Relaxed structures: Sc2PBr3

One point defect at a time was put into Sc2PBr3: P-on-Br antisite (2-fold site); Br vacancy (4-fold site). The perfect cell has 24 atoms. Its lattice was held, and the atoms relaxed.

A neutral P-on-Br antisite (2-fold site) in Sc2PBr3 (P4/mmm), 24-atom cell, relaxed in PBE (GPAW):
{"group": "Immm", "cell": {"a": 10.631, "b": 10.751, "c": 10.751}, "sites": [["Br", "2b", 0, 0.5, 0.5], ["Br", "2c", 0, 0, 0.5], ["Br", "2d", 0, 0.5, 0], ["Br", "8l", 0, 0.2647, 0.243], ["Br", "8n", 0.2323, 0.2482, 0.5], ["P", "2a", 0, 0, 0], ["P", "8m", 0.2343, 0, 0.2483], ["Sc", "4e", 0.2358, 0, 0], ["Sc", "4f", 0.2477, 0, 0.5], ["Sc", "8k", 0.25, 0.25, 0.25]]}

A neutral Br vacancy (4-fold site) in Sc2PBr3 (P4/mmm), 24-atom cell, relaxed in PBE (GPAW):
{"group": "I4/mmm", "cell": {"a": 10.751, "c": 10.631}, "sites": [["Br", "2b", 0, 0, 0.5], ["Br", "4c", 0, 0.5, 0], ["Br", "16n", 0, 0.2453, 0.2492], ["P", "8h", 0.2473, 0.2473, 0], ["Sc", "8i", 0, 0.2497, 0], ["Sc", "8j", 0, 0.2493, 0.5]]}
